Relaxed structures: amorphous Si65K25Ge10 oxide

A learned potential made each cell by melting and quenching, and DFT then relaxed it at 0 K.

A cell of the glass, with its volume free (Ge4K10O63Si25), relaxed in r2SCAN+rVV10:
102
Lattice="11.7022 0 0 0 11.7022 0 0 0 11.7022" pbc="T T T"
O 5.775 9.155 0.026
Si 5.337 7.597 0.306
Si 7.041 10.091 0.529
O 6.541 11.61 0.632
Si 7.712 3.663 0.669
O 3.784 7.408 0.706
K 2.329 10.157 0.904
O 4.797 1.789 0.971
O 2.608 3.226 1.066
Si 0.979 3.313 1.073
K 9.768 0.694 1.254
O 7.433 2.234 1.45
Si 6.187 1.146 1.638
O 6.271 7.141 1.567
O 0.383 1.981 1.745
O 0.407 4.627 1.814
O 8.254 4.737 1.825
Si 3.615 2.282 1.965
O 7.598 9.527 1.978
O 1.755 6.846 2.303
Si 3.336 7.322 2.31
O 2.721 1.022 2.47
O 0.515 11.155 2.525
Si 1.07 0.889 2.824
Ge 6.981 8.131 2.847
Si 1.056 5.555 2.971
O 4.141 6.045 2.994
O 3.489 8.732 2.962
O 5.909 0.745 3.118
O 4.236 3.283 3.065
Si 8.2 5.414 3.29
O 8.332 7.06 3.253
K 10.167 9.829 3.448
O 2.138 4.654 3.775
Si 3.752 4.665 3.777
O 6.803 5.027 4.024
O 11.614 6.111 3.976
O 9.449 0.737 4.132
O 9.363 4.819 4.234
O 6.211 8.849 4.214
K 4.132 10.968 4.176
O 0.97 1.458 4.315
K 7.326 2.227 4.568
O 11.614 3.714 5.009
Si 10.804 5.06 4.95
K 1.836 8.158 5.127
O 4.523 4.606 5.196
Si 5.976 5.273 5.412
Si 9.89 0.627 5.634
Si 0.607 2.358 5.642
O 5.791 6.817 5.717
Si 5.574 8.438 5.703
O 10.645 10.848 5.841
O 4.146 9.015 5.997
O 10.959 1.647 6.304
O 10.585 5.734 6.399
O 2.147 5.997 6.442
O 6.791 4.436 6.546
O 10.963 8.353 6.456
O 8.578 0.798 6.676
O 1.742 2.464 6.697
O 6.632 9.021 6.832
O 8.592 7.302 7.026
Si 10.173 7.086 7.144
Si 10.734 9.858 7.098
Si 7.437 8.081 7.865
O 9.346 9.905 7.873
O 6.905 2.321 8.109
Si 6.859 3.957 8.092
Ge 2.321 6.02 8.088
O 0.252 10.142 8.142
Si 8.11 1.182 8.176
O 6.466 6.857 8.307
K 3.198 9.532 8.416
K 0.568 1.548 8.735
O 10.515 7.059 8.736
O 8.206 4.506 8.84
O 3.854 6.555 8.835
O 1.44 7.435 8.809
O 5.558 4.566 8.866
O 9.347 1.896 8.993
O 7.633 11.626 9.067
O 10.886 4.12 9.227
O 1.803 4.686 9.213
Si 5.355 6.167 9.204
O 7.802 8.716 9.312
Ge 8.717 10.285 9.556
Ge 9.339 3.478 9.709
Si 0.101 7.373 9.691
Si 0.086 10.308 9.817
O 10.33 11.009 10.05
Si 0.453 4.619 10.103
O 1.368 11.048 10.33
O 11.599 8.77 10.457
K 4.236 3.207 10.555
O 0.125 6.099 10.727
O 5.647 6.679 10.722
K 8.438 6.605 10.984
O 0.601 3.446 11.209
O 8.361 10.065 11.327
O 9.135 3.445 11.451
O 6.566 4.166 11.452

A cell of the glass, with its volume free (Ge4K10O63Si25), relaxed in r2SCAN+rVV10:
102
Lattice="11.7592 0 0 0 11.7592 0 0 0 11.7592" pbc="T T T"
Si 2.836 9.891 0.051
O 8.24 3.74 0.23
O 1.294 6.761 0.491
O 3.362 3.513 0.877
O 6.612 5.673 0.872
O 3.433 11.227 0.871
O 9.012 1.26 0.962
O 0.836 2.896 1.095
O 10.318 8.338 1.246
Si 7.452 6.972 1.276
O 3.244 8.909 1.317
Ge 8.332 2.754 1.722
Si 2.099 3.544 1.88
O 6.427 8.061 1.869
O 7.932 10.232 1.999
Si 1.026 6.394 2.05
K 4.876 1.525 2.152
Si 3.771 10.217 2.171
O 11.189 6.081 2.255
K 10.35 10.927 2.337
O 1.858 5.055 2.411
O 8.604 6.697 2.44
Si 10.124 7.282 2.499
O 6.921 2.739 2.643
O 5.307 10.287 2.587
Si 6.758 9.473 2.68
O 9.628 3.374 2.761
O 1.395 7.65 2.985
O 2.504 2.654 3.187
O 2.867 10.697 3.392
O 10.482 8.031 3.893
Si 10.231 2.494 4.006
O 0.059 2.954 4.036
O 9.996 0.95 4.065
O 6.985 9.131 4.261
O 0.475 9.998 4.321
Si 1.472 2.335 4.429
K 7.618 4.922 4.388
Ge 0.458 8.188 4.41
Si 1.765 10.949 4.543
O 1.367 0.733 4.572
O 9.647 3.238 5.412
O 4.633 8.993 5.498
Si 6.256 8.551 5.602
K 9.508 10.409 5.565
K 3.486 6.354 5.734
O 2.019 3.025 5.785
O 1.1 7.473 5.767
O 6.388 7.015 5.879
O 2.493 10.577 5.931
Si 3.941 10.123 6.429
O 5.018 11.348 6.62
O 6.87 9.554 6.819
Ge 10.205 2.53 6.912
O 10.312 0.775 7.161
Si 1.552 3.17 7.356
O 11.68 3.349 7.435
Si 6.349 10.94 7.514
O 7.268 0.509 7.59
O 2.282 4.484 7.931
O 3.683 9.551 7.931
O 10.372 8.385 8.05
O 2.094 1.84 8.082
O 8.903 2.604 8.114
K 1.241 8.395 8.07
Ge 8.916 0.687 8.343
O 3.696 6.646 8.308
O 9.012 10.648 8.43
K 6.212 2.843 8.683
K 6.198 7.165 8.68
Si 2.813 5.586 9.037
Si 10.138 9.607 8.976
O 5.772 10.589 9.04
O 3.424 0.114 9.206
Si 4.122 10.472 9.204
O 11.556 10.447 9.314
K 9.617 4.827 9.444
Si 2.465 1.489 9.652
O 1.424 6.269 9.67
O 7.124 5.08 9.974
O 8.801 0.856 10.139
O 3.849 2.178 10.316
O 1.551 2.908 10.258
O 3.591 4.853 10.294
O 1.385 0.528 10.464
O 9.597 9.308 10.544
O 3.757 9.582 10.52
Si 0.377 11.083 10.677
O 10.849 7.039 10.768
O 10.764 2.398 10.959
Si 0.482 6.217 10.965
Si 4.031 3.56 11.149
O 11.709 4.72 11.211
Si 9.846 1.133 11.349
Si 0.384 3.161 11.303
K 7.331 10.63 11.293
Si 6.916 4.551 11.446
O 5.622 3.535 11.474
Si 9.786 8.035 11.489
O 1.246 9.936 11.491
O 10.882 11.626 11.577
O 8.284 7.432 11.695

A cell of the glass, with its volume free (Ge4K10O63Si25), relaxed in r2SCAN+rVV10:
102
Lattice="11.8739 0 0 0 11.8739 0 0 0 11.8739" pbc="T T T"
O 5.464 9.989 0.171
K 2.804 3.38 0.329
O 1.031 11.379 0.328
Si 6.052 4.536 0.531
O 6.646 3.013 0.641
O 7.269 5.591 0.564
Ge 7.835 7.148 1.084
O 4.931 4.87 1.605
K 8.526 11.708 1.649
Si 5.48 9.416 1.713
O 6.649 8.2 1.75
Ge 1.115 0.131 1.942
O 11.588 1.235 2.018
K 11.852 4.41 2.045
O 11.733 7.017 2.115
O 2.485 1.111 2.349
O 4.11 8.961 2.284
O 8.983 6.915 2.374
O 2.475 4.706 2.637
O 6.278 10.568 2.649
Si 4.009 4.505 2.906
Si 10.453 7.422 2.908
O 0.742 10.593 2.9
O 4.358 2.882 3.099
O 10.304 9.075 3.091
O 9.371 2.048 3.178
K 2.403 7.426 3.272
Si 10.736 1.228 3.402
O 7.006 1.007 3.5
Si 3.549 1.563 3.553
O 7.454 3.825 3.564
Si 11.241 10.23 3.699
O 10.298 11.568 3.71
O 4.512 0.318 3.81
Si 7.904 2.262 3.871
Si 6.018 11.57 3.923
O 4.627 5.474 4.06
O 11.706 1.807 4.538
O 10.412 6.844 4.452
K 7.453 8.438 4.659
O 10.849 4.214 4.822
O 2.77 1.942 4.921
Si 7.545 4.171 5.191
O 11.736 9.882 5.168
O 6.39 10.963 5.325
Si 10.244 5.609 5.449
O 7.986 2.582 5.505
Si 11.532 2.991 5.641
O 8.639 5.28 5.646
Si 4.753 5.369 5.691
O 6.177 4.544 5.879
O 3.501 4.341 6.043
Si 2.643 2.996 6.144
O 1.076 3.415 6.238
O 4.768 6.744 6.447
Si 11.457 10.2 6.714
O 10.56 2.37 6.779
O 11.043 5.863 6.789
O 10.483 11.533 6.89
O 8.122 8.229 7.252
O 10.746 8.914 7.3
O 1.081 10.542 7.309
K 5.634 9.258 7.362
O 3.02 2.192 7.492
K 6.899 0.626 7.603
Si 10.611 1.058 7.716
K 7.228 5.915 8.13
Si 9.434 8.357 8.111
O 5.169 4.358 8.358
K 3.086 6.041 8.377
Si 11.307 6.13 8.4
O 0.158 0.996 8.478
O 0.749 6.868 8.808
O 9.905 6.932 8.803
Ge 1.184 11.481 8.771
O 9.494 1.242 8.894
O 11.244 4.609 9.03
Si 2.732 2.08 9.075
O 9.342 9.462 9.334
O 2.571 0.457 9.365
O 1.533 3.047 9.549
O 6.149 10.758 9.49
Si 5.265 3.556 9.675
O 6.602 2.589 9.887
O 0.507 10.377 9.938
O 4.022 2.5 9.955
Si 0.207 3.837 10.194
Si 9.953 1.515 10.46
O 11.032 2.658 10.657
O 5.269 4.576 10.975
Ge 9.153 9.284 11.026
Si 6.396 10.855 11.031
O 10.573 0.151 11.063
Si 7.031 1.965 11.33
Si 11.65 10.86 11.298
O 8.645 1.803 11.35
O 0.696 4.67 11.432
K 0.567 7.279 11.444
O 8.698 7.679 11.521
O 7.959 10.427 11.517
O 6.372 0.537 11.648
O 10.726 9.627 11.848

A cell of the glass, with its volume free (Ge4K8O62Si25), relaxed in r2SCAN+rVV10:
99
Lattice="11.4753 0 0 0 11.4753 0 0 0 11.4753" pbc="T T T"
O 7.084 1.083 0.489
O 0.59 6.345 0.51
Si 9.974 3.141 0.554
Si 0.487 0.919 0.711
O 5.028 2.715 0.68
Ge 6.54 6.337 0.786
O 11.405 2.457 0.871
K 2.405 3.634 0.882
O 4.784 6.691 0.898
O 0.112 8.943 0.973
Si 10.297 9.914 1.215
O 2.477 7.909 1.279
O 1.914 0.891 1.359
Si 5.922 1.587 1.466
Si 0.903 7.617 1.455
O 10.887 11.399 1.467
O 4.604 9.219 1.613
Si 3.992 7.738 1.834
O 4.874 0.389 1.9
O 9.195 3.452 1.939
O 7.23 5.174 1.936
O 7.095 7.762 1.854
O 9.341 9.331 2.374
Si 8.584 4.757 2.693
O 9.701 5.959 2.654
Si 7.836 8.82 2.78
Ge 5.185 10.383 2.779
O 6.339 2.206 2.937
O 2.731 5.047 2.858
O 0.488 7.266 2.961
O 6.901 10.168 2.955
O 4.021 7.33 3.41
Si 10.837 6.39 3.728
K 2.2 1.167 3.897
Si 3.272 5.981 3.971
O 4.092 10.143 4.16
O 8.353 4.48 4.271
O 7.981 8.215 4.268
O 11.473 5.031 4.394
Si 5.866 1.993 4.468
O 5.599 0.453 4.822
O 4.433 2.691 4.827
O 4.35 5.267 5.045
O 10.348 7.298 4.955
O 2.123 6.43 5.11
O 7.032 2.387 5.493
O 2.142 3.81 5.526
Si 1.185 5.149 5.483
K 5.7 7.535 5.468
Si 9.009 8.078 5.534
Si 4.685 10.781 5.594
Si 3.787 3.891 5.696
Ge 8.191 3.651 5.782
O 9.628 2.802 6.333
O 9.448 9.387 6.265
O 8.238 6.958 6.416
O 5.63 9.879 6.438
O 3.386 11.424 6.4
K 7.937 11.4 6.539
O 7.47 4.578 7.034
O 0.586 5.429 6.966
K 0.262 8.641 7.119
O 4.045 3.774 7.292
Si 7.492 6.121 7.587
Si 9.881 2.514 7.945
O 6.074 6.71 7.931
Si 3.003 0 8.029
O 11.08 1.426 8.104
O 1.387 11.069 8.172
Si 0.429 4.725 8.415
O 3.052 1.599 8.453
O 10.564 3.865 8.527
O 8.511 2.007 8.568
Si 3.244 3.177 8.585
O 1.788 3.899 8.742
O 8.53 6.139 8.867
K 5.958 9.284 8.86
Si 0.135 0.207 9.014
O 10.439 10.547 9.036
O 3.836 10.553 8.968
O 8.544 8.76 9.266
O 0.265 5.921 9.498
K 4.301 6.4 9.648
O 7.872 11.273 9.68
O 6.364 2.497 9.849
Si 9.068 10.188 9.834
O 4.044 3.658 9.925
Si 8.467 7.291 9.985
Ge 7.789 1.523 10.247
O 0.53 0.558 10.551
Si 5.471 3.48 10.767
O 7.113 7.266 10.846
Si 10.927 5.958 10.916
O 9.795 7.103 10.906
O 9.254 2.135 11.022
O 6.091 4.919 11.061
O 10.277 4.551 11.292
O 9.383 9.98 11.381
K 3.219 10.746 11.409

A cell of the glass, with its volume free (Ge3K10O61Si25), relaxed in r2SCAN+rVV10:
99
Lattice="11.4683 0 0 0 11.4683 0 0 0 11.4683" pbc="T T T"
O 1.141 3.659 0.029
Si 7.393 7.901 0.073
O 9.448 2.367 0.297
O 7.254 3.97 0.367
K 2.287 6.473 0.619
Si 10.482 1.116 0.714
K 5.134 11.029 0.749
Si 8.515 3.349 1.182
Si 4.161 3.233 1.442
Si 1.129 3.096 1.54
O 0.236 1.789 1.606
O 7.747 7.949 1.641
O 4.543 4.788 1.673
O 9.593 0.273 1.799
O 9.431 4.488 1.888
O 2.67 2.873 1.978
O 5.123 2.211 2.224
O 10.93 6.625 2.159
O 10.454 9.361 2.247
O 7.781 2.519 2.332
O 0.552 4.271 2.516
O 4.237 7.157 2.633
O 3.991 9.805 2.646
Si 10.637 5.118 2.745
Si 4.919 5.703 3.043
Si 10.128 10.811 3.034
Si 6.463 2.015 3.076
O 6.558 6.01 3.066
Si 7.305 7.469 3.105
O 6.614 0.405 3.248
Ge 10.34 7.926 3.214
Si 4.578 8.584 3.419
O 6.217 8.518 3.72
O 8.763 7.448 3.864
O 8.744 10.36 3.87
O 11.281 11.399 3.905
O 4.319 5.06 4.333
O 10.433 5.263 4.336
O 0.153 8.151 4.405
K 2.215 10.702 4.354
Si 7.676 11.414 4.403
O 6.449 2.771 4.522
O 8.576 1.291 4.797
O 3.878 8.5 4.937
K 1.931 4.88 5.249
Si 7.821 2.605 5.429
O 8.77 3.846 5.42
O 6.764 11.171 5.73
K 11.129 1.736 5.811
Si 9.589 5.355 5.794
Si 11.271 8.219 6.007
O 8.106 6.038 6.133
O 10.389 6.902 6.292
O 10.562 9.663 6.293
K 5.403 4.486 6.548
Ge 4.463 8.179 6.531
O 8.016 8.84 6.523
O 5.921 7.226 6.578
O 2.235 2.714 6.695
O 7.269 2.086 6.892
Si 7.516 7.353 6.87
O 1.189 8.31 6.87
O 10.463 4.559 6.978
Si 7.125 0.46 7.137
O 3.426 7.107 7.453
O 4.601 9.631 7.459
Ge 9.246 9.714 7.471
O 3.373 0.481 7.647
O 8.591 11.388 7.597
O 1.199 5.9 7.755
Si 2.928 2.033 7.92
Si 1.889 7.364 8.03
Si 11.256 5.256 8.196
O 5.998 0.196 8.254
Si 4.494 10.977 8.397
O 4.309 2.76 8.548
O 7.777 7.204 8.462
O 10.39 6.343 9.037
O 9.761 9.265 9.005
O 0.187 4.053 9.197
O 1.951 2.093 9.311
K 1.307 10.795 9.346
Si 8.874 6.612 9.487
O 1.854 7.893 9.52
O 2.864 4.496 9.844
O 5.585 4.616 9.831
O 8.217 5.139 9.806
Si 1.502 3.535 9.928
Si 4.287 3.663 9.891
K 4.594 8.106 9.911
O 4.045 10.676 9.866
K 8.337 11.138 10.336
Si 6.882 5.065 10.713
O 8.841 7.457 10.869
O 10.945 0.243 10.968
O 6.707 9.198 11.007
K 11.059 8.851 11.111
O 4.287 2.871 11.32
O 6.469 6.527 11.286

A cell of the glass, with its volume free (Ge4K10O63Si25), relaxed in r2SCAN+rVV10:
102
Lattice="11.7104 0 0 0 11.7104 0 0 0 11.7104" pbc="T T T"
O 7.919 7.129 0.006
O 6.498 9.333 0.154
O 0.562 1.309 0.28
K 6.039 0.484 0.432
O 9.977 5.619 0.477
Si 4.981 8.766 0.516
K 11.235 9.774 0.631
O 0.923 5.568 0.851
Si 2.676 10.63 0.904
O 2.975 0.578 1.003
K 5.527 4.736 0.965
O 9.792 2.205 1.124
O 2.199 3.188 1.13
O 4.232 10.081 1.105
Si 8.947 6.678 1.184
Si 1.792 1.616 1.331
O 5.102 7.564 1.582
Si 1.313 4.369 1.859
O 9.739 7.867 1.9
O 11.611 3.67 2.232
O 5.827 2.246 2.29
O 8.063 5.805 2.254
O 1.91 10.203 2.285
Si 10.296 2.815 2.559
O 1.352 1.392 2.87
O 0.077 8.535 3.084
O 9.198 3.731 3.239
O 2.004 4.854 3.222
Si 5.295 7.457 3.22
O 5.481 5.824 3.413
O 6.757 8.187 3.468
Si 8.841 5.274 3.597
Si 10.338 7.958 3.625
Si 0.994 9.788 3.6
O 11.577 11.038 3.628
O 10.605 1.693 3.692
Si 5.187 2.407 3.701
O 3.592 2.819 3.678
O 10.081 6.292 3.801
Si 0.276 0.851 3.941
O 9.16 9.142 3.947
K 4.061 10.525 3.88
O 4.173 8.057 4.108
Si 2.729 3.983 4.398
Si 7.735 8.768 4.6
O 5.326 1.081 4.702
O 5.83 3.564 4.688
Si 5.301 5.095 4.857
O 8.028 5.033 4.957
O 1.77 9.758 4.95
O 3.697 5.002 5.197
O 10.912 8.049 5.328
K 8.111 2.228 5.442
O 7.04 10.032 5.387
O 0.811 0.986 5.46
O 1.687 3.364 5.454
O 8.093 7.694 5.752
K 2.505 7.488 5.935
O 5.945 5.894 6.069
Si 4.805 0.846 6.231
K 10.65 10.791 6.227
O 3.313 1.415 6.368
Si 1.756 1.991 6.392
Ge 7.73 6.088 6.394
O 4.786 10.915 6.445
Ge 10.315 7.4 6.809
Si 6.14 10.017 6.752
O 9.495 5.861 6.951
O 5.735 8.53 7.198
O 5.913 1.411 7.295
O 9.584 1.44 7.406
O 0.125 7.114 7.731
O 9.543 8.698 7.809
O 1.3 2.225 7.865
K 10.933 3.76 8.012
O 6.872 10.786 7.968
O 7.223 6.339 8.089
Si 6.011 7.382 8.343
O 4.55 6.762 8.636
Si 6.359 0.505 8.657
Si 9.337 0.867 8.846
O 9.927 11.029 8.969
K 3.181 10.341 9.128
Si 9.886 9.441 9.204
O 7.765 1.005 9.339
Si 0.468 7.492 9.272
O 2.065 7.619 9.404
O 6.583 8.172 9.632
O 5.142 0.445 9.652
O 11.36 8.869 9.671
K 3.053 2.789 9.77
O 10.16 1.656 10.034
Ge 3.531 6.81 10.091
O 11.608 6.319 10.233
O 8.862 9.217 10.46
O 3.467 5.31 10.847
O 11.434 3.834 10.937
O 4.18 8.238 10.938
Si 7.491 8.46 10.9
O 1.91 10.239 11.322
Ge 10.89 2.246 11.452
Si 11.407 5.368 11.504
